Relaxed crystal structures

SrPbHf2O6 (Pmn21), relaxed in r2SCAN:
{"group": "Pmn2_1", "cell": {"a": 8.176, "b": 5.812, "c": 5.813}, "sites": [["Sr", "2a", 0, 0.7788, 0], ["Pb", "2a", 0, 0.23, 0.5131], ["Hf", "4b", 0.2495, 0.7425, 0.5061], ["O", "2a", 0, 0.2298, 0.0662], ["O", "2a", 0, 0.7665, 0.4364], ["O", "4b", 0.2153, 0.0267, 0.7289], ["O", "4b", 0.2145, 0.5315, 0.7875]]}

TlSrHfTaO6 (P4/nmm), relaxed in r2SCAN:
{"group": "P4/nmm", "origin": 2, "cell": {"a": 5.759, "c": 8.166}, "sites": [["Tl", "2a", 0.75, 0.25, 0], ["Sr", "2b", 0.75, 0.25, 0.5], ["Hf", "2c", 0.25, 0.25, 0.2463], ["Ta", "2c", 0.25, 0.25, 0.746], ["O", "2c", 0.25, 0.25, 0.5008], ["O", "2c", 0.25, 0.25, 0.9884], ["O", "8j", 0.0055, 0.0055, 0.7294]]}

Sr2CaHf2Ta2O12 (P1), relaxed in r2SCAN:
{"group": "P1", "cell": {"a": 5.675, "b": 7.981, "c": 5.64, "alpha": 90.02, "beta": 89.53, "gamma": 90.21}, "sites": [["Ca", "1a", 0.0364, -0.0002, 0.9902], ["Sr", "1a", 0.986, 0.4997, -0.0007], ["Sr", "1a", 0.4746, 0.5002, 0.4947], ["Hf", "1a", -0.0087, 0.2422, 0.4988], ["Ta", "1a", -0.005, 0.7569, 0.4984], ["Ta", "1a", 0.5, 0.2433, 0.0014], ["Hf", "1a", 0.5026, 0.7573, -0.0003], ["O", "1a", 0.4549, 0.007, 0.0529], ["O", "1a", 0.9998, 0.9929, 0.4134], ["O", "1a", 0.5209, 0.4962, 0.9384], ["O", "1a", -0.0156, 0.5041, 0.5551], ["O", "1a", 0.2648, 0.2382, 0.7465], ["O", "1a", 0.785, 0.21, 0.8032], ["O", "1a", 0.7204, 0.2867, 0.2682], ["O", "1a", 0.2319, 0.2912, 0.2285], ["O", "1a", 0.2571, 0.7639, 0.7328], ["O", "1a", 0.7972, 0.7908, 0.7879], ["O", "1a", 0.7346, 0.7131, 0.2777], ["O", "1a", 0.2243, 0.7094, 0.2377]]}

SrAgHfTaO6 (P21), relaxed in r2SCAN:
{"group": "P2_1", "cell": {"a": 5.65, "b": 5.675, "c": 8.029, "beta": 89.97}, "sites": [["Sr", "2a", 0.7491, 0.025, 0], ["Ag", "2a", 0.7566, 1.0047, 0.4995], ["Hf", "2a", 0.2519, 0.008, 0.2588], ["Ta", "2a", 0.2536, 0.0073, 0.7463], ["O", "2a", 0.806, 0.4964, 0.0033], ["O", "2a", 0.6763, 0.5162, 0.4916], ["O", "2a", 0.4743, 0.267, 0.7925], ["O", "2a", 0.0386, 0.725, 0.7283], ["O", "2a", 0.4848, 0.2769, 0.2075], ["O", "2a", 0.0256, 0.7139, 0.2706]]}

Sr2LaAgHf2Zr2O12 (P1), relaxed in r2SCAN:
{"group": "P1", "cell": {"a": 5.813, "b": 8.155, "c": 5.735, "alpha": 89.99, "beta": 89.93, "gamma": 89.95}, "sites": [["La", "1a", 0.044, 0.0002, 0.9934], ["Ag", "1a", 0.4952, 0.9999, 0.4981], ["Sr", "1a", 0.9731, 0.5001, 0.0068], ["Sr", "1a", 0.4587, 0.5, 0.4905], ["Hf", "1a", 0.9904, 0.2487, 0.4988], ["Zr", "1a", 0.9894, 0.7516, 0.4989], ["Zr", "1a", 0.5043, 0.2489, 0.0018], ["Hf", "1a", 0.5037, 0.751, 0.0018], ["O", "1a", 0.478, 0.9992, 0.0789], ["O", "1a", 0.9699, 0.0012, 0.4104], ["O", "1a", 0.5088, 0.5011, 0.9216], ["O", "1a", 0.0213, 0.4992, 0.5708], ["O", "1a", 0.2757, 0.2049, 0.7241], ["O", "1a", 0.806, 0.2134, 0.8066], ["O", "1a", 0.7185, 0.3024, 0.2846], ["O", "1a", 0.2109, 0.2825, 0.2152], ["O", "1a", 0.2768, 0.7953, 0.7266], ["O", "1a", 0.8037, 0.7871, 0.8093], ["O", "1a", 0.7164, 0.6981, 0.2831], ["O", "1a", 0.2124, 0.7176, 0.2135]]}

TlSr2LaHf2Zr2O12 (P1), relaxed in r2SCAN:
{"group": "P1", "cell": {"a": 5.856, "b": 8.184, "c": 5.812, "alpha": 89.98, "beta": 89.55, "gamma": 89.96}, "sites": [["La", "1a", 0.0381, 0, 0.9957], ["Tl", "1a", 0.5011, 0, 0.5098], ["Sr", "1a", 0.9827, 0.5002, 0.0047], ["Sr", "1a", 0.4638, 0.4999, 0.4955], ["Hf", "1a", 0.991, 0.2515, 0.5033], ["Zr", "1a", 0.9902, 0.7484, 0.5035], ["Zr", "1a", 0.5024, 0.2527, 0.0055], ["Hf", "1a", 0.502, 0.7473, 0.0056], ["O", "1a", 0.4573, 0.9991, 0.045], ["O", "1a", 1.0014, 0.0013, 0.4146], ["O", "1a", 0.523, 0.501, 0.9238], ["O", "1a", 0.9981, 0.4993, 0.5702], ["O", "1a", 0.254, 0.2301, 0.748], ["O", "1a", 0.7953, 0.2078, 0.8028], ["O", "1a", 0.7242, 0.2949, 0.2809], ["O", "1a", 0.2235, 0.2908, 0.2352], ["O", "1a", 0.255, 0.7698, 0.7501], ["O", "1a", 0.7936, 0.7922, 0.8061], ["O", "1a", 0.7219, 0.7052, 0.2794], ["O", "1a", 0.225, 0.7095, 0.2333]]}

Sr3HgHf2Zr2O12 (P1), relaxed in r2SCAN:
{"group": "P1", "cell": {"a": 5.766, "b": 8.189, "c": 5.745, "alpha": 90, "beta": 90.07, "gamma": 89.99}, "sites": [["Sr", "1a", 0.028, 0, 0.994], ["Hg", "1a", 0.5052, -0.0001, 0.4873], ["Sr", "1a", 0.9862, 0.5, 0.0063], ["Sr", "1a", 0.4752, 0.4999, 0.4952], ["Hf", "1a", 0.9973, 0.2491, 0.4973], ["Zr", "1a", 0.9964, 0.7512, 0.4972], ["Zr", "1a", 0.5094, 0.2499, 0.0005], ["Hf", "1a", 0.5091, 0.7499, 0.0003], ["O", "1a", 0.5214, 0.9987, 0.089], ["O", "1a", 0.9405, 0.0012, 0.4395], ["O", "1a", 0.4827, 0.5009, 0.9313], ["O", "1a", 0.0441, 0.499, 0.5637], ["O", "1a", 0.303, 0.1944, 0.7014], ["O", "1a", 0.81, 0.2362, 0.8013], ["O", "1a", 0.726, 0.3054, 0.2813], ["O", "1a", 0.2151, 0.2705, 0.2091], ["O", "1a", 0.3059, 0.8057, 0.7043], ["O", "1a", 0.8087, 0.7638, 0.8033], ["O", "1a", 0.7244, 0.6946, 0.2795], ["O", "1a", 0.2167, 0.7293, 0.2075]]}

SrHgHfZrO6 (Pc), relaxed in r2SCAN:
{"group": "Pn", "cell": {"a": 5.699, "b": 5.84, "c": 8.135, "beta": 90}, "sites": [["Sr", "2a", 0.995, 0.7947, 0.25], ["Hg", "2a", 0.4932, 0.2148, 0.2499], ["Hf", "2a", 0.5034, 0.735, 0.4977], ["Zr", "2a", 0.5033, 0.7327, 0.0026], ["O", "2a", 0.106, 0.2303, 0.2486], ["O", "2a", 0.9298, 0.2637, 0.7508], ["O", "2a", 0.7163, 0.0453, 0.0469], ["O", "2a", 0.3023, 0.4544, 0.9578], ["O", "2a", 0.7137, 0.0427, 0.4532], ["O", "2a", 0.3045, 0.4559, 0.5419]]}

BaSr2HgHf2Zr2O12 (C2), relaxed in r2SCAN:
{"group": "C2", "cell": {"a": 8.164, "b": 8.204, "c": 8.236, "beta": 90.01}, "sites": [["Ba", "2a", 0, 0, 0], ["Sr", "2b", 0, 0.0179, 0.5], ["Sr", "2b", 0, 0.5195, 0.5], ["Hg", "2a", 0, 0.5019, 0], ["Hf", "4c", 0.2476, 0.2601, 0.7472], ["Zr", "4c", 0.2472, 0.2602, 0.2527], ["O", "4c", 0.0009, 0.2822, 0.6955], ["O", "4c", 0.0015, 0.71, 0.1969], ["O", "4c", 0.197, 0.7574, 0.4992], ["O", "4c", 0.1979, 0.2856, 0.9986], ["O", "4c", 0.2111, 0.0079, 0.2633], ["O", "4c", 0.211, 0.0095, 0.7369]]}

Sr2CaHgHf2ZrTiO12 (P1), relaxed in r2SCAN:
{"group": "P1", "cell": {"a": 5.683, "b": 8.038, "c": 5.646, "alpha": 90.12, "beta": 89.82, "gamma": 90.42}, "sites": [["Ca", "1a", 0.0522, 0.0032, 0.9939], ["Hg", "1a", 0.4991, 0.0013, 0.4871], ["Sr", "1a", 0.9811, 0.4887, 0.0068], ["Sr", "1a", 0.4691, 0.4843, 0.4905], ["Hf", "1a", 0.9935, 0.2359, 0.4986], ["Zr", "1a", 0.9987, 0.7465, 0.4971], ["Ti", "1a", 0.5088, 0.2481, 0.0033], ["Hf", "1a", 0.5156, 0.7496, 0.0032], ["O", "1a", 0.4914, 0.9997, 0.0899], ["O", "1a", 0.9619, 0.9922, 0.4009], ["O", "1a", 0.5074, 0.4827, 0.9299], ["O", "1a", 0.0277, 0.488, 0.5679], ["O", "1a", 0.2915, 0.191, 0.7224], ["O", "1a", 0.787, 0.2056, 0.7963], ["O", "1a", 0.721, 0.2868, 0.2658], ["O", "1a", 0.2297, 0.2693, 0.208], ["O", "1a", 0.3158, 0.7944, 0.7013], ["O", "1a", 0.8273, 0.7795, 0.8174], ["O", "1a", 0.7209, 0.6849, 0.2871], ["O", "1a", 0.2223, 0.7082, 0.2078]]}

Sr3HgHf2Zr2O12 (R-3), relaxed in r2SCAN:
{"group": "R-3", "cell": {"a": 11.548, "c": 14.151}, "sites": [["Sr", "18f", 0.0001, 0.5002, 0.2499], ["Hg", "6c", 0, 0, 0.2497], ["Hf", "3a", 0, 0, 0], ["Hf", "9e", 0.5, 0, 0], ["Zr", "3b", 0, 0, 0.5], ["Zr", "9d", 0.5, 0, 0.5], ["O", "18f", 0.0003, 0.2878, 0.2506], ["O", "18f", 0.0009, 0.7991, 0.2503], ["O", "18f", 0.0511, 0.8785, 0.9221], ["O", "18f", 0.0519, 0.1746, 0.4222]]}
